Relaxed structures: P63/mmc Zn(0001) on R-3m La2GeI2(0001)

3 cells of Zn(0001) on 1 of La2GeI2(0001), with [01-10] along [1-210]; the film is strained by −1.6% and −1.6% in the plane and +3.8% along its normal. The learned potential PET-MAD placed the film on the substrate, for up to three pairs of terminations. DFT then relaxed up to 6 Å on each side of the interface, with the rest of the substrate held and the rest of the film rigid, and the same atoms of each slab alone.

The interface (3 Ge, 6 I, 6 La and 15 Zn atoms), relaxed in r2SCAN+rVV10:
30
Lattice="4.4771 0 0 -2.2386 3.8773 0 0 0 56" pbc="T T F"
I -0.001 0.007 6.947
La 2.237 1.294 9.022
Ge -0.001 2.588 10.693
La 0 0 12.382
I 2.239 1.292 14.444
I 0 2.585 17.784
La 0 0 19.846
Ge 2.239 1.292 21.521
La 0 2.585 23.197
I 0 0 25.259
I 2.239 1.292 28.599
La 0 2.585 30.661
Ge 4.474 0.002 32.337
La 2.23 1.297 33.992
I 0.001 2.583 36.047
Zn -0.051 2.585 39.414
Zn 4.424 0 39.488
Zn 2.189 1.29 39.49
Zn 2.946 0.018 41.933
Zn 0.707 1.314 41.932
Zn 2.948 2.605 41.93
Zn 4.438 0.02 44.274
Zn 2.2 1.312 44.274
Zn -0.039 2.605 44.274
Zn 2.947 0.015 46.645
Zn 0.708 1.308 46.645
Zn 2.947 2.6 46.645
Zn 4.436 0.017 49.091
Zn 2.197 1.309 49.091
Zn -0.041 2.602 49.091

The slab of R-3m La2GeI2(0001) alone (3 Ge, 6 I and 6 La atoms), relaxed in r2SCAN+rVV10:
15
Lattice="4.4771 0 0 -2.2386 3.8773 0 0 0 43.2" pbc="T T F"
I -0.001 0.007 7.026
La 2.237 1.294 9.101
Ge -0.001 2.588 10.771
La 0 0 12.46
I 2.239 1.292 14.522
I 0 2.585 17.863
La 0 0 19.924
Ge 2.239 1.292 21.6
La 0 2.585 23.275
I 0 0 25.337
I 2.239 1.292 28.678
La 0 2.585 30.74
Ge 4.473 0.001 32.416
La 2.24 1.29 34.099
I -0.005 2.582 36.174

The strained slab of P63/mmc Zn(0001) alone (15 Zn atoms), relaxed in r2SCAN+rVV10:
15
Lattice="4.4771 0 0 -2.2386 3.8773 0 0 0 23.04" pbc="T T F"
Zn 4.431 0.014 6.716
Zn 2.193 1.306 6.716
Zn -0.046 2.599 6.712
Zn 2.942 0.012 9.151
Zn 0.704 1.304 9.15
Zn 2.942 2.596 9.153
Zn 4.434 0.014 11.51
Zn 2.195 1.306 11.51
Zn -0.043 2.599 11.51
Zn 2.942 0.009 13.881
Zn 0.704 1.302 13.881
Zn 2.942 2.594 13.881
Zn 4.431 0.011 16.327
Zn 2.193 1.303 16.327
Zn -0.046 2.595 16.327
